Relaxed structures: amorphous Si54Na30B16 oxide

A learned potential made each cell by melting and quenching, and DFT then relaxed it at 0 K.

A cell of the glass, with its volume free (B6Na12O59Si22), relaxed in r2SCAN+rVV10:
99
Lattice="11.0127 0 0 0 11.0127 0 0 0 11.0127" pbc="T T T"
Na 7.717 3.73 0.048
Si 4.384 4.469 0.027
Na 2.025 9.519 0.099
O 10.775 9.56 0.117
O 6.605 7.434 0.218
O 4.294 9.625 0.306
Si 5.422 10.719 0.373
O 1.109 5.724 0.59
O 4.586 3.031 0.693
O 6.912 10.19 0.844
Si 10.567 5.958 1.032
B 9.914 10 0.994
O 3.671 5.431 1.161
Na 4.637 7.664 1.218
O 9.807 0.386 1.265
O 9.962 4.522 1.433
O 5.027 0.667 1.659
O 8.917 9.276 1.687
Si 2.161 5.393 1.817
Na 8.021 7.122 1.848
B 7.703 9.903 1.884
Si 4.369 2.088 1.999
O 7.512 4.873 2.191
O 8.754 2.484 2.355
O 10.526 6.911 2.388
O 2.883 1.972 2.506
Si 9.94 1.362 2.553
O 0.368 1.99 2.65
O 1.706 4.128 2.619
Si 8.826 4.1 2.562
O 2.06 6.706 2.792
Na 5.527 5.142 2.925
O 5.352 2.742 3.151
O 7.297 10.115 3.208
Na 4.908 9.79 3.338
O 5.004 7.472 3.517
Si 1.684 2.645 3.57
Si 0.64 6.939 3.581
O 9.482 0.512 3.923
O 9.417 4.491 4.037
B 10.736 4.477 4.414
Si 8.005 11.005 4.399
Si 5.623 1.911 4.535
O 0.769 8.29 4.454
O 4.495 0.728 4.625
O 1.718 1.225 4.581
O 7.089 1.31 4.568
O 0.318 5.736 4.633
O 0.413 3.369 4.714
O 2.932 3.414 4.708
O 2.876 9.853 4.774
Si 4.58 6.988 4.965
O 4.681 5.351 5.051
Si 2.966 0.436 5.158
O 3.017 7.294 5.407
Si 2.062 8.6 5.412
Si 4.118 3.941 5.613
O 5.415 2.968 5.722
O 8.028 10.22 5.79
Na 10.413 1.627 5.952
O 5.521 7.549 6.162
Na 1.491 4.668 6.324
O 2.964 0.632 6.757
O 1.625 8.915 6.929
O 3.582 4.072 7.157
Na 8.67 5.096 7.197
O 8.862 2.855 7.261
Si 7.733 10.323 7.431
O 6.685 0.591 7.611
Si 5.514 8.102 7.69
O 6.811 9.032 7.834
O 4.106 8.879 7.918
O 0.658 1.458 8.042
Si 2.178 0.874 8.144
O 0.878 3.873 8.239
O 9.074 10.393 8.247
Si 2.533 8.942 8.339
B 8.896 2.575 8.543
B 0.238 2.782 8.519
O 10.031 6.453 8.54
O 5.409 2.801 8.599
Si 3.863 3.289 8.556
O 5.667 6.854 8.724
Si 6.384 1.521 8.896
O 2.182 10.468 8.923
O 3.015 1.98 8.952
Na 10.539 8.682 8.961
O 10.08 2.663 9.309
Na 1.236 5.829 9.274
O 7.804 2.188 9.388
O 1.981 7.911 9.378
O 7.953 5.773 9.5
B 9.262 6.297 9.584
O 3.483 4.391 9.708
Na 10.078 0.473 9.892
O 5.728 0.649 10.091
Si 6.525 6.42 10.051
O 5.819 5.028 10.632
O 9.674 6.632 10.909

A cell of the glass, with its volume free (B7Na13O61Si22), relaxed in r2SCAN+rVV10:
103
Lattice="11.5723 0 0 0 11.5723 0 0 0 11.5723" pbc="T T T"
O 5.358 5.004 0.133
O 4.985 0.071 0.171
O 2.982 6.251 0.206
O 8.442 2.718 0.268
O 7.107 10.523 1.072
O 2.789 0.85 1.167
Si 8.508 9.751 1.159
Si 11.233 10.787 1.347
O 7.287 6.044 1.525
B 2.511 6.12 1.5
O 11.467 3.429 1.587
O 0.271 0.656 1.71
Si 5.853 5.172 1.684
O 9.666 10.712 1.77
O 2.097 4.9 2
Na 11.339 7.368 1.993
O 8.509 8.378 1.994
O 2.278 7.275 2.184
O 0.539 9.673 2.195
Si 1.741 1.02 2.348
Na 7.395 2.204 2.292
O 4.825 6.301 2.343
Si 1.03 3.855 2.647
O 5.961 3.892 2.551
Si 7.742 7.119 2.653
O 1.805 2.476 3.031
B 5.088 7.386 3.154
O 6.425 7.669 3.449
O 2.033 11.472 3.506
O 8.791 6.452 3.671
O 4.119 8.117 3.718
Si 1.112 10.132 3.671
Si 2.475 7.484 3.844
O 0.241 4.452 3.916
O 0.772 7.015 4.089
O 6.973 1.076 4.374
O 2.04 9.04 4.373
O 11.354 10.553 4.464
Na 5.276 4.464 4.674
O 3.106 6.198 4.702
Si 0.289 5.731 4.93
O 9.629 8.542 4.884
B 6.22 0.238 5.242
Si 9.159 6.987 5.196
B 6.678 2.105 5.36
Na 3.714 10.325 5.448
O 5.939 10.545 5.35
O 7.015 3.342 5.455
Si 10.345 9.839 5.506
B 2.73 5.223 5.64
O 10.408 5.984 5.592
Na 6.359 8.411 5.884
O 9.339 10.991 6.03
O 3.533 4.324 6.138
O 1.365 5.341 6.068
O 5.818 1.279 6.195
O 8.004 6.886 6.243
Na 8.858 4.049 6.382
O 11.301 9.301 6.71
O 9.696 2.064 7.002
Na 3.693 2.151 7.077
Si 9.527 0.532 7.242
Na 5.962 10.976 7.724
O 3.558 11.194 7.662
O 10.934 0.004 8.001
Na 1.959 5.044 8.114
Si 11.44 10.043 8.13
O 8.245 0.109 8.214
O 6.047 8.624 8.269
Na 8.09 7.513 8.387
Na 11.495 2.19 8.534
O 2.084 2.762 8.609
O 1.347 9.93 8.71
Si 2.885 10.483 8.897
O 10.415 9.252 9.112
O 0.556 6.257 9.268
O 3.589 9.05 9.315
Si 5.101 8.434 9.516
B 8.089 0.31 9.562
O 9.34 6.297 9.716
O 3.508 4.597 9.831
O 4.781 6.881 9.941
Si 2.661 3.183 10.01
O 6.916 11.363 10.063
Si 10.849 6.307 10.19
Na 1.845 7.823 10.233
O 9.04 0.936 10.289
O 2.792 11.328 10.302
O 3.744 2.172 10.695
O 10.596 2.591 10.74
Si 10.438 9.134 10.707
Si 4.184 5.674 10.824
O 5.674 9.188 10.879
B 9.271 2.112 11.036
O 1.461 3.455 11.087
O 11.093 7.731 11.188
O 8.915 9.332 11.212
Si 3.567 0.71 11.342
Na 8.339 4.928 11.256
Si 6.169 10.659 11.317
O 10.96 5.177 11.421
O 11.342 10.332 11.369
Si 11.504 3.662 11.56

A cell of the glass, with its volume free (B6Na12O59Si22), relaxed in r2SCAN+rVV10:
99
Lattice="11.0572 0 0 0 11.0572 0 0 0 11.0572" pbc="T T T"
O 2.511 7.151 0.065
Si 6.337 3.453 0.313
O 5.073 6.491 0.34
O 10.087 9.967 0.301
Si 9.151 2.299 0.447
Si 1.763 4.121 0.445
O 11.027 7.572 0.727
Si 5.268 0.904 0.93
O 5.132 2.512 0.895
O 9.57 3.729 1.145
Na 1.568 0.508 1.218
O 1.758 2.735 1.165
Si 1.367 6.939 1.193
O 9.303 1.063 1.446
O 1.181 5.337 1.434
O 4.058 0.068 1.62
O 6.693 4.417 1.552
B 5.122 6.96 1.61
O 6.617 0.62 1.803
Si 9.769 10.592 1.767
O 4.228 7.869 2.053
O 8.396 9.818 2.373
B 9.495 3.968 2.479
O 6.051 6.503 2.53
B 6.612 5.253 2.603
O 1.756 7.528 2.686
O 10.968 10.491 2.789
O 9.555 5.279 2.946
Si 7.104 10.618 2.94
Si 4.339 10.734 3.25
Si 3.188 8.074 3.276
O 5.739 9.771 3.259
O 9.32 2.945 3.369
Na 2.627 2.561 3.519
O 3.136 9.663 3.577
Na 0.945 5.254 3.728
O 7.133 4.87 3.821
O 4.509 1.056 3.969
Na 9.918 8.602 3.96
Na 6.321 2.393 4.147
O 3.126 4.619 4.258
Si 8.599 5.538 4.32
O 7.523 0.255 4.355
O 3.686 7.23 4.566
Na 6.276 7.648 4.588
O 0.53 3.314 4.705
O 8.468 7.04 4.705
Si 10.037 3.152 4.856
Na 0.226 0.185 5.071
Si 3.196 5.799 5.289
O 9.202 4.482 5.418
O 9.632 1.862 5.738
O 9.387 9.881 5.727
Si 7.957 10.532 5.775
O 2.333 0.97 5.872
O 1.718 6.194 5.899
O 6.76 9.444 6.096
Na 2.072 3.113 6.319
O 4.192 9.992 6.28
O 4.197 5.417 6.531
Si 3.074 0.011 6.85
O 7.742 0.593 6.961
B 0.912 5.856 7.016
O 5.265 7.648 7.021
Si 5.435 9.245 7
Si 8.985 1.646 7.232
O 10.78 6.322 7.246
Na 9.777 8.284 7.468
Na 8.905 5.126 7.701
Si 4.932 6.225 7.718
O 1.965 10.119 7.654
O 1.531 4.854 7.841
O 8.428 2.92 7.936
O 10.174 0.811 8.031
O 3.955 0.72 8.133
O 6.31 5.495 8.119
O 0.875 2.722 8.442
O 5.547 9.75 8.543
Na 6.463 2.075 8.643
B 1.068 4.039 8.826
O 3.976 6.421 9.016
Si 0.039 1.511 9.152
B 6.784 4.955 9.338
Si 1.744 10.102 9.252
Si 4.514 10.752 9.293
O 9.394 7.895 9.7
O 0.778 8.93 9.701
O 1.11 0.463 9.782
O 7.955 5.142 9.834
O 5.833 4.062 9.952
O 3.227 10.01 9.955
O 0.847 4.407 10.128
O 10.163 2.111 10.295
O 5.386 0.467 10.413
Si 3.691 6.162 10.577
Si 10.472 8.594 10.569
Na 9.727 5.79 10.781
O 7.6 2.469 11.042
O 3.237 4.661 10.977

A cell of the glass, with its volume free (B6Na12O59Si22), relaxed in r2SCAN+rVV10:
99
Lattice="11.0771 0 0 0 11.0771 0 0 0 11.0771" pbc="T T T"
O 3.522 3.071 0.026
O 9.663 2.293 0.187
O 0.59 0.488 0.33
Si 3.961 9.968 0.285
O 5.842 2.619 0.449
Na 4.061 6.28 0.515
O 9.597 9.967 0.471
Na 9.348 7.033 0.624
O 0.858 8.846 0.629
O 6.218 7.383 0.813
O 3.569 0.272 1.005
O 3.413 8.699 1.144
Si 10.682 1.499 1.2
Na 0.229 5.056 1.724
O 1.997 6.608 1.748
Si 1.934 8.247 1.667
O 8.19 8.626 1.852
O 0.289 2.698 2.109
Si 5.82 2.784 2.074
Si 9.131 10.133 2.082
Si 6.768 8.029 2.219
O 9.943 0.585 2.276
O 5.576 4.38 2.273
Si 3.426 0.864 2.523
O 7.727 10.878 2.554
O 4.543 2.016 2.692
O 5.737 9.132 2.796
O 7.127 2.315 2.92
O 2.94 4.595 2.892
O 10.207 6.72 2.859
O 2.002 1.366 3.013
B 2.642 6.046 2.966
O 4.087 6.57 3.036
B 1.043 2.382 3.248
O 1.751 8.764 3.196
Si 4.484 5.01 3.29
O 6.896 6.841 3.35
O 10.038 9.428 3.26
O 3.775 10.712 3.532
Si 7.464 0.888 3.689
Si 9.976 7.923 3.855
Si 5.206 10.106 3.939
O 1.921 6.332 4.195
O 6.103 0.304 4.4
O 0.76 2.834 4.443
Na 9.573 3.122 4.483
B 7.545 6.974 4.547
Si 1.571 7.866 4.541
O 5.018 4.713 4.794
O 8.6 7.789 4.78
O 8.516 1.126 4.884
O 0.055 7.99 5.088
Na 1.228 0.718 5.32
O 5.094 9.247 5.299
Na 0.792 4.643 5.733
O 7.074 6.316 5.657
O 2.537 8.465 5.717
Si 5.632 5.637 5.963
Si 4.08 8.38 6.183
O 4.645 6.883 6.271
Si 8.928 0.511 6.437
O 10.459 0.057 6.465
O 9.68 3.937 6.575
Na 5.652 0.484 6.786
O 7.802 10.579 6.978
O 2.591 0.93 7.115
O 5.941 4.687 7.236
Na 7.339 8.458 7.211
Na 0.241 9.166 7.25
O 8.766 1.85 7.403
O 4.378 2.511 7.493
B 9.508 3.015 7.505
O 4.246 9.094 7.629
B 3.08 1.955 7.742
O 0.905 5.708 7.676
O 3.502 5.039 7.772
Si 4.721 4.009 8.055
Na 9.902 5.49 8.269
Na 0.558 0.91 8.399
Si 2.235 5.839 8.473
O 2.507 7.448 8.713
O 2.363 2.646 8.767
O 10.14 3.153 8.786
Si 3.664 8.506 9.023
Na 8.605 10.364 9.334
O 11.025 9.952 9.357
O 5.195 3.85 9.604
O 7.417 8.405 9.573
O 4.834 7.656 9.778
O 3.229 9.803 9.902
O 2.379 5.144 9.976
Si 2.264 3.512 10.134
Si 10.286 3.522 10.358
Si 6.17 8.33 10.519
B 4.851 3.153 10.738
O 0.817 3.261 10.731
O 9.887 5.011 10.715
Si 0.042 10.071 10.929
O 5.557 9.789 11.057

A cell of the glass, with its volume free (B7Na13O61Si22), relaxed in r2SCAN+rVV10:
103
Lattice="11.4377 0 0 0 11.4377 0 0 0 11.4377" pbc="T T T"
Si 7.718 2.593 0.098
Na 3.981 2.913 0.076
Na 11.034 2.792 0.281
Na 1.565 5.48 0.406
B 8.952 8.551 0.375
O 3.303 9.814 0.429
O 7.245 1.064 0.471
Na 9.225 5.38 0.548
Si 5.864 0.204 0.606
O 5.55 8.085 0.742
O 10.213 8.158 0.737
O 1.769 3.135 0.917
O 8.856 3.142 1.027
Si 4.663 6.742 0.976
O 3.099 7.198 1.043
Si 11.153 9.56 0.954
O 4.633 1.052 1.058
O 7.999 8.413 1.331
O 1.112 8.882 1.359
Si 2.711 8.759 1.551
O 6.338 10.485 1.696
Si 6.505 8.89 1.781
O 10.41 10.489 1.984
Si 2.225 3.305 2.4
O 5.155 6.118 2.398
O 3.734 3.988 2.468
Na 3.597 11.305 2.593
Na 8.506 0.198 2.66
O 3.291 9.094 2.967
O 1.268 4.402 3.194
Na 9.479 8.856 3.169
O 2.382 1.929 3.289
O 6.345 8.408 3.3
Si 4.364 5.15 3.402
O 3.139 5.953 4.159
O 0.561 6.734 4.319
O 7.835 10.034 4.3
Si 1.59 5.485 4.367
B 6.983 9.028 4.39
O 5.349 4.637 4.597
O 3.96 0.494 4.83
Si 2.931 1.767 4.805
O 9.584 7.842 5.032
Na 3.972 8.27 5.04
O 3.705 3.086 5.285
Si 10.887 7.112 5.491
B 4.784 3.886 5.618
O 6.598 8.384 5.586
O 1.643 1.44 5.688
O 8.564 1.506 5.731
O 6.213 1.295 5.797
O 10.726 3.131 5.782
O 1.391 4.759 5.819
Na 7.876 6.378 5.896
Si 4.959 0.311 6.133
O 10.393 5.672 6.129
O 10.992 0.553 6.289
O 5.449 10.25 6.313
Si 10.004 1.845 6.406
Na 9.164 9.678 6.353
B 7.4 1.313 6.458
Si 11.376 4.438 6.499
B 0.884 0.804 6.607
O 0.267 7.937 6.642
B 6.474 9.318 6.651
O 5.103 4.01 6.914
O 3.64 7.365 7.262
O 4.056 0.841 7.391
O 7.394 4.719 7.356
O 2.956 9.935 7.388
B 6.172 4.475 7.745
O 7.232 9.317 7.708
O 1.378 0.506 7.837
O 7.412 1.099 7.813
O 9.778 2.112 7.982
O 0.056 4.248 8.075
Si 2.887 11.382 8.099
Na 3.475 5.313 8.164
Si 3.107 8.496 8.199
Si 0.156 8.033 8.263
O 10.474 9.225 8.522
Si 8.642 1.361 8.857
O 11.026 6.664 8.886
O 1.604 8.375 8.876
O 5.636 4.624 9.042
Na 8.985 4.819 8.982
Si 0.347 5.243 9.401
O 9.235 11.408 9.401
O 4.116 8.858 9.489
Na 6.638 8.387 9.648
O 1.893 5.391 9.654
O 3.134 11.305 9.69
Si 9.916 10.016 9.826
O 8.261 2.428 9.976
Si 6.23 4.994 10.527
O 7.518 5.906 10.542
Si 4.01 10.164 10.47
O 10.88 4.745 10.619
O 8.715 9.161 10.6
O 5.531 10.723 10.697
O 11.14 10.211 10.868
O 4.886 5.67 11.238
O 6.384 3.557 11.343
